Relaxed point defects in ScGeNiLi (F-43m)

Each is one defect in a periodic cell, named by the atoms that it adds and removes. Nearby atoms may have rearranged, and its site needn't be the most stable one. Unless it was free, the lattice is the bulk crystal's, which may come from another functional.

One Ge vacancy (Ge12Li13Ni13Sc13, charge -1, atomic moments summing to 0.6 μB), relaxed in r2SCAN+rVV10:
51
Lattice="8.9923 -2.9974 0 0 -8.9923 -2.9974 -2.9974 0 -8.9923" pbc="T T T"
Li 4.471 -10.501 -10.451
Ni -1.553 -7.568 -10.548
Li 1.435 -7.556 -10.448
Ni 4.498 -7.551 -10.439
Ge 2.953 -9.019 -8.967
Li -0.041 -6.039 -8.969
Sc 2.999 -6.025 -8.971
Ge 5.97 -6.036 -8.966
Sc -0.023 -2.989 -8.971
Ge 2.943 -3.044 -8.96
Sc 5.948 -3.043 -8.985
Sc 6.087 -9.123 -8.877
Sc -0.126 -8.927 -8.869
Ni 4.425 -10.525 -7.486
Li 4.484 -7.568 -7.498
Ni 4.461 -4.519 -7.475
Ni 1.563 -7.569 -7.424
Li 1.44 -4.551 -7.44
Ni -1.552 -4.434 -7.421
Li -1.53 -1.524 -7.45
Ni 1.456 -1.499 -7.45
Sc -0.113 -6.119 -6.056
Ge -0.003 -9.037 -5.962
Ge 5.967 -9.003 -5.961
Ge 2.954 -6.03 -5.957
Ge -0.033 -3.04 -5.971
Sc 2.957 -3.031 -5.97
Ge 5.957 -3.03 -5.99
Sc 2.987 -9.044 -5.942
Sc 5.932 -6.013 -5.948
Li 4.526 -10.567 -4.5
Li 1.444 -7.526 -4.481
Ni 4.472 -7.523 -4.461
Li 7.49 -7.534 -4.497
Ni 7.459 -4.562 -4.47
Ni 1.443 -4.549 -4.506
Li 1.465 -1.529 -4.49
Ni 7.466 -10.501 -4.444
Li 4.474 -4.499 -4.434
Sc 6.107 -2.89 -3.117
Ge 2.97 -9.029 -2.96
Sc 5.969 -9.012 -2.96
Ge -0.032 -6.031 -2.96
Sc 2.964 -6.024 -2.999
Sc -0.033 -3.045 -2.971
Ge 2.961 -3.043 -2.96
Ge 5.962 -6.038 -2.947
Ni 4.575 -4.419 -1.587
Li 1.45 -4.546 -1.464
Li 7.427 -4.506 -1.511
Ni 1.461 -1.542 -1.489

One interstitial Sc atom (Ge13Li13Ni13Sc14, charge +3), loosely relaxed in r2SCAN+rVV10:
53
Lattice="8.9923 -2.9974 0 0 -8.9923 -2.9974 -2.9974 0 -8.9923" pbc="T T T"
Li 4.396 -10.43 -10.5
Ni 4.415 -7.424 -10.547
Ni -1.581 -7.46 -10.448
Li 1.399 -7.5 -10.421
Ge 5.905 -5.923 -9.072
Sc -0.078 -8.951 -8.962
Ge 2.921 -8.944 -8.986
Sc 5.91 -8.911 -8.97
Ge -0.077 -5.93 -8.989
Sc -0.082 -2.917 -8.978
Ge 2.896 -2.906 -8.983
Sc 2.913 -5.915 -8.946
Ni 4.414 -10.448 -7.5
Ni 1.45 -7.467 -7.528
Li 4.366 -7.514 -7.542
Li -1.595 -7.432 -7.529
Ni -1.562 -4.439 -7.516
Li 1.399 -4.393 -7.525
Ni 4.361 -4.352 -7.528
Li -1.511 -1.384 -7.545
Ni 1.394 -1.403 -7.507
Sc 5.862 -5.878 -6.341
Sc 0.001 -6.017 -6.141
Ge -0.078 -8.942 -5.994
Sc 2.93 -8.927 -5.988
Ge 5.935 -8.883 -5.958
Ge 2.877 -5.964 -6.027
Ge -0.121 -2.947 -5.959
Sc 2.846 -2.87 -6.049
Ge 5.945 -2.869 -6.036
Li 6.704 -6.747 -4.564
Li 4.391 -10.413 -4.478
Ni 7.472 -10.405 -4.486
Li 7.976 -7.944 -4.477
Li 1.398 -7.443 -4.504
Ni 4.383 -7.352 -4.514
Ni 1.476 -4.455 -4.504
Sc 4.484 -4.46 -4.468
Ni 7.315 -4.409 -4.501
Li 1.419 -1.425 -4.488
Sc 8.916 -11.93 -3.013
Ge 2.916 -8.922 -2.996
Sc 5.898 -8.935 -2.995
Sc -0.076 -2.909 -3.005
Ge 2.883 -2.895 -2.953
Ge 0 -6.02 -2.85
Sc 2.851 -6.004 -2.91
Sc 5.982 -2.809 -2.909
Ge 5.86 -5.909 -2.72
Li 1.427 -4.414 -1.487
Ni 4.393 -4.397 -1.506
Li 7.415 -4.395 -1.48
Ni 1.422 -1.433 -1.521

One interstitial Ni atom (Ge13Li13Ni14Sc13, charge +2), loosely relaxed in r2SCAN+rVV10:
53
Lattice="8.9923 -2.9974 0 0 -8.9923 -2.9974 -2.9974 0 -8.9923" pbc="T T T"
Li 4.493 -10.443 -10.517
Ni -1.515 -7.51 -10.482
Ni 4.505 -7.477 -10.499
Li 1.519 -7.528 -10.429
Sc 0.011 -9.009 -8.966
Ge 2.998 -8.985 -8.987
Sc 6.002 -8.978 -9.019
Ge -0.024 -5.994 -9.035
Sc 2.991 -5.963 -9.018
Ge 6.001 -5.981 -9.035
Ge 2.994 -2.997 -9.019
Sc 0.012 -2.985 -8.903
Li 4.492 -7.48 -7.567
Ni -1.509 -4.512 -7.565
Ni 4.44 -10.48 -7.494
Li -1.564 -7.547 -7.542
Ni 1.494 -7.475 -7.537
Li 1.463 -4.571 -7.485
Ni 4.512 -4.51 -7.547
Ni 1.5 -1.468 -7.487
Li -1.527 -1.449 -7.532
Sc -0.111 -6.072 -6.087
Sc 6.067 -6.079 -6.119
Sc 3.05 -2.999 -6.134
Ge -0.028 -8.998 -6.013
Ge 5.983 -9.004 -6.027
Sc 2.994 -8.841 -5.978
Ge 3.028 -5.948 -5.979
Ge -0.024 -2.979 -6.017
Ge 5.999 -2.975 -6.044
Li 4.886 -4.72 -4.702
Ni 1.148 -4.648 -4.631
Ni 7.417 -10.502 -4.514
Li 1.392 -7.476 -4.513
Ni 4.566 -7.5 -4.53
Li 7.486 -7.51 -4.537
Ni 7.486 -4.513 -4.531
Li 1.603 -1.561 -4.491
Li 4.644 -10.347 -4.355
Ni 3.083 -4.001 -3.989
Sc 8.936 -11.955 -2.993
Ge 2.967 -8.965 -2.976
Sc 6.012 -8.94 -2.967
Sc 3.052 -6.149 -3.007
Ge -0.058 -5.991 -3.025
Ge 6.028 -6.01 -2.973
Sc -0.005 -2.994 -3.006
Sc 5.918 -2.998 -3.023
Ge 3.031 -2.508 -2.576
Li 1.593 -4.496 -1.59
Ni 4.457 -4.463 -1.564
Li 7.493 -4.474 -1.533
Ni 1.402 -1.384 -1.423

One interstitial Ni atom (Ge13Li13Ni14Sc13, charge -2), loosely relaxed in r2SCAN+rVV10:
53
Lattice="8.9923 -2.9974 0 0 -8.9923 -2.9974 -2.9974 0 -8.9923" pbc="T T T"
Li 4.488 -10.519 -10.501
Ni -1.52 -7.514 -10.489
Li 1.504 -7.526 -10.48
Ni 4.511 -7.456 -10.495
Sc 5.998 -8.972 -9.051
Ge -0.017 -6.027 -9.051
Sc 0.014 -9.019 -8.982
Ge 3.011 -9.007 -8.987
Sc 2.986 -5.981 -9.014
Ge 6.003 -5.977 -9.05
Ge 2.978 -3.034 -8.993
Sc 0.011 -2.942 -8.891
Ni 4.461 -10.484 -7.584
Li -1.58 -7.564 -7.554
Li 4.501 -7.476 -7.579
Ni -1.521 -4.521 -7.567
Ni 1.492 -7.496 -7.548
Li 1.415 -4.593 -7.518
Ni 4.513 -4.521 -7.538
Li -1.549 -1.439 -7.525
Ni 1.524 -1.42 -7.519
Sc -0.111 -6.095 -6.108
Sc 6.066 -6.058 -6.098
Sc 2.968 -3.04 -6.109
Ge -0.04 -9.023 -6.016
Ge 5.978 -8.995 -6.045
Sc 3.029 -8.858 -5.979
Ge 2.977 -5.977 -6.004
Ge -0.024 -3.003 -6.011
Ge 5.983 -2.992 -6.025
Ni 1.174 -4.677 -4.678
Li 4.8 -4.708 -4.696
Li 7.512 -7.542 -4.552
Ni 7.42 -10.505 -4.515
Li 1.391 -7.512 -4.546
Ni 4.59 -7.497 -4.512
Ni 7.459 -4.497 -4.523
Li 1.629 -1.583 -4.449
Li 4.742 -10.233 -4.255
Ni 3.07 -3.855 -3.892
Sc 3.004 -6.091 -3.056
Sc 8.928 -11.961 -2.999
Ge 2.948 -8.953 -2.966
Ge -0.015 -6.018 -3.022
Ge 6.024 -6.01 -2.998
Sc 0.018 -3.007 -3.035
Sc 5.863 -2.989 -3.007
Sc 6.078 -8.919 -2.933
Ge 3.204 -2.415 -2.438
Li 7.469 -4.483 -1.554
Li 1.622 -4.445 -1.608
Ni 4.451 -4.538 -1.52
Ni 1.357 -1.378 -1.447

One interstitial Ni atom (Ge13Li13Ni14Sc13, charge -4), loosely relaxed in r2SCAN+rVV10:
53
Lattice="8.9923 -2.9974 0 0 -8.9923 -2.9974 -2.9974 0 -8.9923" pbc="T T T"
Sc 5.896 -11.935 -11.976
Li 4.455 -10.495 -10.484
Ni -1.527 -7.5 -10.489
Li 1.48 -7.516 -10.485
Ni 4.524 -7.445 -10.516
Ge 6.013 -5.979 -9.056
Sc 0.01 -9.044 -8.993
Ge 2.992 -8.983 -8.991
Sc 5.995 -8.968 -9.05
Ge -0.018 -6.031 -9.044
Sc 2.99 -5.98 -9.01
Ge 2.984 -3.055 -9.008
Sc 0.004 -2.928 -8.877
Ni 4.454 -10.446 -7.575
Ni 1.46 -7.518 -7.565
Li 4.49 -7.466 -7.56
Ni -1.524 -4.541 -7.574
Li -1.579 -7.572 -7.547
Li 1.406 -4.603 -7.523
Ni 4.534 -4.548 -7.535
Li -1.572 -1.406 -7.533
Ni 1.526 -1.424 -7.51
Sc -0.111 -6.092 -6.1
Sc 6.101 -6.079 -6.116
Sc 2.98 -3.078 -6.099
Ge -0.019 -9.019 -6.022
Ge 5.991 -8.993 -6.032
Sc 3.018 -8.851 -5.97
Ge 2.961 -5.96 -5.988
Ge -0.019 -3.017 -5.996
Ge 5.963 -2.987 -6.009
Li 4.851 -4.794 -4.751
Ni 1.202 -4.688 -4.684
Ni 7.401 -10.494 -4.521
Li 1.375 -7.499 -4.533
Ni 4.609 -7.493 -4.528
Li 7.53 -7.525 -4.512
Ni 7.467 -4.508 -4.513
Li 1.668 -1.592 -4.48
Li 4.72 -10.27 -4.28
Ni 3.198 -3.848 -3.906
Sc 3.013 -6.064 -3.09
Ge 2.943 -8.947 -2.978
Ge -0.012 -6.004 -3.019
Ge 6.021 -6.008 -2.985
Sc 0.077 -2.999 -3.026
Sc 5.817 -3.007 -3.034
Sc 6.058 -8.921 -2.945
Ge 3.098 -2.424 -2.429
Li 1.645 -4.484 -1.598
Li 7.484 -4.48 -1.582
Ni 4.434 -4.524 -1.478
Ni 1.332 -1.31 -1.398

One interstitial Ni atom (Ge13Li13Ni14Sc13, charge +1, atomic moments summing to 0.9 μB), loosely relaxed in r2SCAN+rVV10:
53
Lattice="8.9923 -2.9974 0 0 -8.9923 -2.9974 -2.9974 0 -8.9923" pbc="T T T"
Li 4.494 -10.453 -10.515
Ni -1.52 -7.505 -10.486
Ni 4.502 -7.47 -10.5
Li 1.519 -7.527 -10.436
Sc 0.01 -9.003 -8.976
Ge 3 -8.988 -8.978
Sc 5.999 -8.978 -9.024
Ge -0.021 -5.998 -9.026
Sc 2.99 -5.964 -9.014
Ge 5.998 -5.981 -9.032
Ge 2.99 -3 -9.013
Sc 0.006 -2.973 -8.902
Li 4.492 -7.483 -7.57
Ni -1.512 -4.517 -7.568
Ni 4.445 -10.483 -7.5
Li -1.565 -7.551 -7.545
Ni 1.492 -7.472 -7.539
Li 1.453 -4.568 -7.493
Ni 4.516 -4.512 -7.544
Ni 1.502 -1.455 -7.501
Li -1.53 -1.449 -7.525
Sc -0.107 -6.067 -6.087
Sc 6.069 -6.081 -6.118
Sc 3.03 -2.995 -6.147
Ge -0.031 -9 -6.008
Ge 5.981 -9.004 -6.027
Sc 2.996 -8.843 -5.984
Ge 3.029 -5.951 -5.976
Ge -0.023 -2.991 -6.006
Ge 5.993 -2.977 -6.031
Li 4.888 -4.723 -4.705
Ni 1.162 -4.639 -4.635
Ni 7.421 -10.505 -4.517
Li 1.395 -7.48 -4.52
Ni 4.567 -7.499 -4.529
Li 7.49 -7.523 -4.535
Ni 7.484 -4.508 -4.529
Li 1.598 -1.559 -4.492
Li 4.646 -10.334 -4.358
Ni 3.101 -3.988 -3.99
Sc 8.939 -11.955 -2.995
Ge 2.969 -8.968 -2.965
Sc 6.018 -8.943 -2.966
Sc 3.046 -6.145 -3.009
Ge -0.047 -5.998 -3.016
Ge 6.026 -6.013 -2.977
Sc -0.01 -2.993 -3.018
Sc 5.917 -3 -3.022
Ge 3.042 -2.516 -2.559
Li 1.592 -4.491 -1.59
Ni 4.454 -4.466 -1.548
Li 7.49 -4.478 -1.533
Ni 1.402 -1.383 -1.43

One interstitial Ni atom (Ge13Li13Ni14Sc13, charge -1, atomic moments summing to 0.9 μB), loosely relaxed in r2SCAN+rVV10:
53
Lattice="8.9923 -2.9974 0 0 -8.9923 -2.9974 -2.9974 0 -8.9923" pbc="T T T"
Li 4.493 -10.492 -10.506
Ni -1.52 -7.509 -10.485
Li 1.511 -7.522 -10.465
Ni 4.501 -7.462 -10.497
Sc 0.014 -9.008 -8.98
Ge 3.006 -8.995 -8.979
Sc 5.995 -8.976 -9.04
Ge -0.016 -6.011 -9.037
Sc 2.988 -5.969 -9.01
Ge 6 -5.979 -9.042
Ge 2.983 -3.018 -8.998
Sc 0.006 -2.952 -8.893
Li -1.575 -7.558 -7.55
Li 4.494 -7.478 -7.572
Ni -1.516 -4.523 -7.573
Ni 4.458 -10.47 -7.536
Ni 1.492 -7.477 -7.539
Li 1.426 -4.579 -7.503
Ni 4.522 -4.515 -7.539
Li -1.539 -1.441 -7.522
Ni 1.513 -1.429 -7.514
Sc -0.11 -6.077 -6.092
Sc 6.076 -6.074 -6.112
Sc 2.987 -3.02 -6.124
Ge -0.034 -9.011 -6.011
Ge 5.977 -9 -6.036
Sc 3.008 -8.854 -5.984
Ge 3.009 -5.958 -5.983
Ge -0.024 -2.997 -6.008
Ge 5.987 -2.984 -6.022
Ni 1.159 -4.658 -4.661
Li 4.868 -4.727 -4.708
Ni 7.419 -10.509 -4.519
Li 1.394 -7.494 -4.533
Ni 4.577 -7.498 -4.519
Li 7.5 -7.539 -4.539
Ni 7.474 -4.499 -4.525
Li 1.609 -1.577 -4.473
Li 4.682 -10.29 -4.318
Ni 3.121 -3.93 -3.966
Sc 8.935 -11.955 -2.996
Ge 2.96 -8.96 -2.964
Sc 6.047 -8.937 -2.952
Sc 3.015 -6.101 -3.036
Ge -0.029 -6.01 -3.014
Ge 6.025 -6.013 -2.985
Sc 0.003 -3.005 -3.033
Sc 5.887 -3 -3.018
Ge 3.107 -2.484 -2.512
Li 1.603 -4.465 -1.595
Ni 4.457 -4.495 -1.513
Li 7.481 -4.481 -1.543
Ni 1.382 -1.378 -1.437

One interstitial Ge atom (Ge14Li13Ni13Sc13, charge +2), loosely relaxed in r2SCAN+rVV10:
53
Lattice="8.9923 -2.9974 0 0 -8.9923 -2.9974 -2.9974 0 -8.9923" pbc="T T T"
Li 1.711 -7.707 -10.643
Li 4.516 -10.532 -10.476
Ni 4.504 -7.485 -10.513
Ni -1.465 -7.497 -10.415
Ge -0.441 -5.015 -9.213
Sc 0.044 -9.371 -9.007
Sc 5.962 -8.955 -8.984
Sc 3.053 -6.012 -8.989
Ge 5.931 -5.932 -8.98
Ge 3.021 -3.005 -8.992
Sc -0.032 -2.632 -8.98
Ge 3.072 -9.071 -8.948
Ge 0.397 -6.975 -8.896
Li 1.471 -4.452 -7.611
Ni 4.541 -10.516 -7.495
Li -1.522 -7.646 -7.527
Ni 4.467 -4.467 -7.505
Li -1.696 -1.513 -7.46
Ni 1.656 -1.49 -7.529
Li 4.488 -7.513 -7.444
Ni -1.632 -4.322 -7.384
Ni 1.714 -7.707 -7.318
Sc 0.009 -6.002 -6.078
Ge 0.015 -9.027 -5.98
Ge 6.038 -8.992 -6.014
Ge 2.987 -6.003 -5.978
Ge -0.008 -3.081 -5.992
Sc 2.994 -3.023 -5.991
Ge 5.964 -3.004 -5.975
Sc 3.099 -9.059 -5.895
Sc 5.913 -5.964 -5.935
Ni 7.548 -10.474 -4.555
Li 4.632 -10.507 -4.519
Li 1.514 -7.481 -4.541
Li 7.486 -7.516 -4.534
Ni 1.469 -4.517 -4.501
Li 4.457 -4.503 -4.456
Ni 7.411 -4.51 -4.482
Ni 4.503 -7.481 -4.427
Li 1.623 -1.519 -4.408
Sc -0.092 -2.908 -3.082
Sc 0.013 -8.958 -3.006
Sc 6.09 -9.038 -3.048
Ge 3.005 -8.918 -2.989
Ge 0 -6.003 -3.031
Ge 5.978 -6.007 -2.974
Ge 3.033 -2.972 -2.995
Sc 6.006 -3.011 -2.996
Sc 2.997 -5.972 -2.928
Li 1.215 -4.242 -1.789
Li 7.478 -4.48 -1.492
Ni 4.531 -4.427 -1.482
Ni 1.423 -1.46 -1.544

One interstitial Ge atom (Ge14Li13Ni13Sc13, charge +4), loosely relaxed in r2SCAN+rVV10:
53
Lattice="8.9923 -2.9974 0 0 -8.9923 -2.9974 -2.9974 0 -8.9923" pbc="T T T"
Sc -2.955 -8.958 -11.961
Li 1.586 -7.574 -10.565
Li 4.48 -10.546 -10.493
Ni 4.509 -7.459 -10.528
Ni -1.373 -7.449 -10.367
Ge -0.653 -5.094 -9.574
Sc 0.03 -9.239 -8.998
Sc 5.903 -8.996 -9.005
Sc 3.113 -6.022 -8.977
Ge 5.967 -5.952 -9.039
Ge 3.013 -3.019 -8.979
Sc 0.016 -2.729 -8.996
Ge 3.042 -9.05 -8.947
Ge 0.418 -6.735 -8.611
Li 1.428 -4.53 -7.607
Ni 4.53 -10.533 -7.501
Li -1.563 -7.599 -7.48
Ni -1.48 -4.496 -7.469
Ni 4.523 -4.502 -7.49
Li -1.602 -1.526 -7.466
Ni 1.59 -1.501 -7.494
Li 4.5 -7.551 -7.424
Ni 1.749 -7.694 -7.283
Ge 0.02 -9.007 -5.954
Ge 6.045 -9.01 -5.999
Ge 3.042 -6.023 -5.973
Sc 5.988 -6.014 -5.97
Ge 0.011 -3.059 -6.027
Sc 2.999 -3.04 -6.002
Ge 5.985 -2.994 -5.984
Sc 3.11 -9.097 -5.879
Sc 0.024 -6.025 -5.908
Li 4.643 -10.508 -4.489
Ni 7.511 -10.507 -4.492
Li 1.56 -7.545 -4.523
Ni 4.529 -7.491 -4.455
Li 7.471 -7.517 -4.49
Ni 1.467 -4.48 -4.5
Li 4.518 -4.501 -4.506
Ni 7.408 -4.476 -4.527
Li 1.608 -1.503 -4.448
Sc -0.145 -2.838 -3.137
Sc 6.044 -9.011 -2.99
Ge 3.027 -8.935 -2.971
Ge -0.027 -6.018 -3.028
Sc 2.991 -5.963 -3.042
Ge 5.968 -6.003 -2.987
Ge 3.039 -2.969 -3.029
Sc 5.993 -3.029 -2.977
Li 1.096 -4.144 -1.962
Li 7.489 -4.444 -1.471
Ni 1.419 -1.483 -1.503
Ni 4.494 -4.486 -1.437

One interstitial Ge atom (Ge14Li13Ni13Sc13, charge -2), loosely relaxed in r2SCAN+rVV10:
53
Lattice="8.9923 -2.9974 0 0 -8.9923 -2.9974 -2.9974 0 -8.9923" pbc="T T T"
Li 4.509 -10.615 -10.558
Ni -1.763 -7.623 -10.563
Li 1.814 -7.579 -10.649
Ge -1.066 -5.837 -9.079
Ge 2.942 -9.078 -8.956
Sc 5.577 -8.986 -8.951
Sc 0.05 -8.774 -9.006
Sc 3.446 -6.021 -9.015
Sc 0.023 -3.294 -8.977
Ge 3.094 -3.02 -8.997
Ge 1.084 -6.137 -8.922
Ge 6.095 -5.965 -8.894
Li 7.283 -10.511 -7.483
Ni 1.497 -1.535 -7.488
Ni 4.444 -10.56 -7.383
Li 1.855 -4.474 -7.385
Ni 4.548 -4.447 -7.413
Li -1.384 -1.523 -7.44
Ni 1.817 -7.624 -7.283
Ni -1.756 -4.418 -7.291
Li 4.487 -7.492 -7.198
Sc 0.058 -5.994 -6.191
Ge 0.079 -8.953 -6.021
Ge 0.044 -3.045 -6.008
Ge 5.972 -3.036 -5.985
Ge 5.954 -9.003 -5.906
Sc 5.995 -5.926 -5.877
Sc 3.057 -2.991 -5.907
Sc 3.051 -9.092 -5.829
Ge 3.064 -6.034 -5.825
Ni 7.561 -10.478 -4.585
Li 7.55 -7.572 -4.561
Ni 1.531 -4.525 -4.485
Ni 7.595 -4.413 -4.543
Li 1.493 -1.473 -4.521
Li 1.536 -7.435 -4.449
Li 4.461 -4.556 -4.364
Ni 4.498 -7.479 -4.344
Ge -0.026 -6.058 -3.071
Sc 0.004 -2.952 -3.098
Sc 6.051 -9.071 -3.032
Ge 6.118 -5.977 -3.022
Sc 6.049 -2.986 -3.019
Ge 3.016 -9.012 -2.912
Ge 3.023 -3.066 -2.915
Sc 3.001 -5.995 -2.696
Ni 7.532 -7.512 -1.709
Li 1.161 -4.379 -1.684
Ni 4.863 -4.433 -1.553
Li 7.595 -4.442 -1.622
Ni 1.548 -1.611 -1.452
Li 4.481 -1.647 -1.376
Sc 0.022 -0.064 -0.049

One interstitial Ge atom (Ge14Li13Ni13Sc13, charge +1, atomic moments summing to 0.8 μB), loosely relaxed in r2SCAN+rVV10:
53
Lattice="8.9923 -2.9974 0 0 -8.9923 -2.9974 -2.9974 0 -8.9923" pbc="T T T"
Li 1.672 -7.714 -10.588
Li 4.551 -10.517 -10.469
Ni -1.53 -7.664 -10.483
Ni 4.515 -7.485 -10.489
Ge -0.319 -4.946 -9.203
Sc 0.025 -9.383 -9.021
Ge 3.095 -9.061 -8.953
Sc 6.089 -8.964 -9.013
Sc 2.976 -6.013 -8.988
Ge 5.918 -5.945 -8.979
Ge 3.041 -2.983 -8.999
Sc 0.006 -2.582 -8.966
Ge 0.214 -6.98 -8.893
Li 1.507 -4.399 -7.572
Ni 4.565 -10.497 -7.508
Li -1.566 -7.705 -7.482
Li 4.507 -7.517 -7.504
Ni 4.448 -4.488 -7.515
Li -1.727 -1.527 -7.465
Ni 1.697 -1.48 -7.508
Ni 1.678 -7.695 -7.37
Ni -1.616 -4.3 -7.371
Sc 0.004 -5.995 -6.097
Ge 0.016 -9.034 -5.985
Ge 6.046 -8.981 -6.027
Ge 2.981 -6.006 -5.985
Ge 0 -3.09 -5.971
Sc 3.015 -3.015 -5.977
Ge 5.948 -3.047 -5.979
Sc 3.093 -9.034 -5.919
Sc 5.904 -5.982 -5.93
Ni 7.547 -10.459 -4.561
Li 4.643 -10.475 -4.541
Li 1.5 -7.471 -4.544
Li 7.492 -7.522 -4.526
Ni 1.484 -4.52 -4.488
Ni 7.404 -4.528 -4.474
Ni 4.489 -7.47 -4.42
Li 4.441 -4.536 -4.425
Li 1.627 -1.508 -4.421
Sc -0.084 -2.916 -3.076
Sc -0.007 -8.991 -3.035
Sc 6.086 -9.021 -3.033
Ge 2.997 -8.904 -3.01
Ge 0.014 -6.009 -3.015
Ge 5.971 -6.014 -2.958
Ge 3.046 -2.957 -2.996
Sc 6.01 -3.011 -2.998
Sc 2.965 -5.982 -2.87
Li 1.243 -4.203 -1.752
Ni 1.433 -1.466 -1.569
Li 7.453 -4.51 -1.49
Ni 4.589 -4.371 -1.513

One interstitial Ge atom (Ge14Li13Ni13Sc13, charge +3, atomic moments summing to 0.8 μB), loosely relaxed in r2SCAN+rVV10:
53
Lattice="8.9923 -2.9974 0 0 -8.9923 -2.9974 -2.9974 0 -8.9923" pbc="T T T"
Li 1.628 -7.632 -10.586
Li 4.499 -10.537 -10.478
Ni 4.508 -7.471 -10.515
Ni -1.394 -7.463 -10.377
Ge -0.522 -5.038 -9.433
Sc 0.034 -9.318 -8.999
Sc 5.952 -8.972 -8.999
Sc 3.075 -6.015 -8.984
Ge 5.946 -5.943 -9.005
Ge 3.016 -3.013 -8.986
Sc -0.008 -2.664 -8.991
Ge 3.06 -9.062 -8.947
Ge 0.375 -6.877 -8.71
Li 1.406 -4.517 -7.645
Ni 4.538 -10.523 -7.506
Li -1.564 -7.631 -7.484
Ni 4.496 -4.488 -7.501
Li -1.65 -1.517 -7.466
Ni 1.625 -1.496 -7.51
Li 4.494 -7.536 -7.442
Ni -1.55 -4.411 -7.432
Ni 1.743 -7.702 -7.294
Ge 0.019 -9.021 -5.963
Ge 6.041 -8.997 -6.005
Sc 0.016 -6.015 -5.975
Ge 3.014 -6.013 -5.977
Sc 5.951 -5.992 -5.96
Ge 0.005 -3.076 -6.016
Sc 2.989 -3.039 -6.005
Ge 5.972 -3.002 -5.978
Sc 3.111 -9.083 -5.882
Li 4.648 -10.508 -4.501
Ni 7.531 -10.49 -4.517
Li 1.542 -7.518 -4.533
Li 7.471 -7.509 -4.509
Ni 1.468 -4.5 -4.499
Li 4.492 -4.498 -4.486
Ni 7.404 -4.499 -4.507
Ni 4.519 -7.486 -4.443
Li 1.625 -1.512 -4.427
Sc -0.118 -2.872 -3.114
Sc 0.03 -8.955 -2.984
Sc 6.066 -9.019 -3.011
Ge 3.017 -8.921 -2.976
Ge -0.014 -6.009 -3.029
Sc 2.995 -5.961 -2.996
Ge 5.971 -6.003 -2.979
Ge 3.044 -2.969 -3.017
Sc 6.003 -3.02 -2.988
Li 1.142 -4.186 -1.875
Li 7.484 -4.465 -1.477
Ni 4.531 -4.438 -1.481
Ni 1.416 -1.47 -1.523

One interstitial Ge atom (Ge14Li13Ni13Sc13, charge -1, atomic moments summing to 0.8 μB), loosely relaxed in r2SCAN+rVV10:
53
Lattice="8.9923 -2.9974 0 0 -8.9923 -2.9974 -2.9974 0 -8.9923" pbc="T T T"
Li 1.822 -7.595 -10.667
Li 4.507 -10.599 -10.557
Ni -1.76 -7.566 -10.552
Sc 5.58 -8.974 -8.951
Sc 0.053 -8.791 -9.008
Ge 1.092 -6.167 -8.966
Sc 3.466 -6.021 -9.006
Ge -1.022 -5.869 -9.022
Sc 0.032 -3.242 -8.961
Ge 3.079 -3.021 -8.99
Ge 2.943 -9.069 -8.948
Ge 6.101 -5.967 -8.912
Li 7.292 -10.532 -7.453
Ni 1.493 -1.532 -7.489
Ni 4.447 -10.563 -7.394
Li 1.829 -4.495 -7.393
Ni 4.551 -4.438 -7.409
Li -1.396 -1.51 -7.437
Ni 1.801 -7.615 -7.264
Ni -1.726 -4.429 -7.312
Li 4.488 -7.496 -7.195
Sc 0.06 -6.001 -6.159
Ge 0.069 -8.957 -6.014
Ge 0.042 -3.036 -6.002
Ge 5.969 -3.017 -5.979
Ge 5.949 -9.008 -5.909
Sc 5.999 -5.923 -5.89
Sc 3.045 -2.991 -5.917
Sc 3.046 -9.092 -5.836
Ge 3.062 -6.03 -5.828
Ni 7.552 -10.485 -4.581
Li 7.542 -7.558 -4.563
Ni 1.532 -4.531 -4.482
Ni 7.589 -4.414 -4.543
Li 1.492 -1.476 -4.511
Li 4.484 -10.626 -4.384
Ni 4.506 -7.483 -4.358
Li 1.533 -7.448 -4.449
Li 4.464 -4.542 -4.383
Ge -0.034 -6.051 -3.076
Sc 0.007 -2.958 -3.082
Sc 6.057 -9.073 -3.04
Ge 6.111 -5.977 -3.028
Sc 6.035 -2.993 -3.012
Ge 3.014 -9.009 -2.916
Ge 3.017 -3.062 -2.918
Sc 3.023 -6.013 -2.743
Ni 7.529 -7.512 -1.706
Li 1.203 -4.42 -1.676
Ni 4.807 -4.436 -1.555
Li 7.587 -4.439 -1.621
Ni 1.548 -1.607 -1.445
Sc 0.02 -0.057 -0.04

Sc in place of one Ni atom (Ge13Li13Ni12Sc14, charge +1, atomic moments summing to 1.5 μB), loosely relaxed in r2SCAN+rVV10:
52
Lattice="8.9923 -2.9974 0 0 -8.9923 -2.9974 -2.9974 0 -8.9923" pbc="T T T"
Li 4.482 -10.5 -10.509
Sc -1.489 -7.494 -10.501
Li 1.52 -7.523 -10.495
Ni 4.451 -7.455 -10.498
Ge 3.009 -8.994 -8.976
Sc 2.995 -5.995 -8.988
Ge 5.984 -6.002 -8.986
Sc 0.025 -2.988 -8.991
Ge 2.987 -3.008 -8.995
Sc 0.133 -9.104 -8.853
Sc 5.88 -8.872 -8.862
Ge 0.035 -5.947 -8.949
Ni 4.466 -10.48 -7.456
Li -1.501 -7.501 -7.493
Li 1.519 -4.491 -7.494
Ni 4.456 -4.53 -7.524
Ni -1.492 -4.438 -7.465
Li -1.489 -1.518 -7.485
Ni 1.554 -1.522 -7.502
Ni 1.542 -7.489 -7.45
Li 4.423 -7.435 -7.429
Ge 0 -9.01 -5.988
Sc 3.013 -9.005 -6.002
Ge 5.995 -8.984 -5.983
Sc 0.007 -5.971 -6.012
Ge 2.986 -5.984 -5.988
Sc 5.997 -5.992 -6.002
Ge 0.017 -2.998 -5.993
Sc 3.008 -2.995 -6.006
Ge 5.964 -3.022 -5.975
Li 4.514 -10.518 -4.523
Ni 7.479 -10.492 -4.541
Li 1.493 -7.51 -4.545
Ni 4.538 -7.465 -4.544
Li 7.484 -7.487 -4.532
Li 4.543 -4.461 -4.548
Ni 7.493 -4.529 -4.465
Ni 1.525 -4.449 -4.549
Li 1.57 -1.584 -4.441
Ge 3.04 -9.028 -3.053
Sc 3.097 -5.891 -3.103
Sc 6.012 -8.99 -3.028
Ge 5.989 -6.008 -3.008
Ge -0.023 -5.937 -3.042
Sc -0.012 -2.993 -3.018
Ge 3.016 -3.009 -2.986
Sc 6.005 -2.995 -2.995
Li 7.421 -4.576 -1.557
Ni 1.495 -1.548 -1.552
Li 1.488 -4.475 -1.498
Ni 4.536 -4.46 -1.532
Sc 8.888 -3.132 -0.126
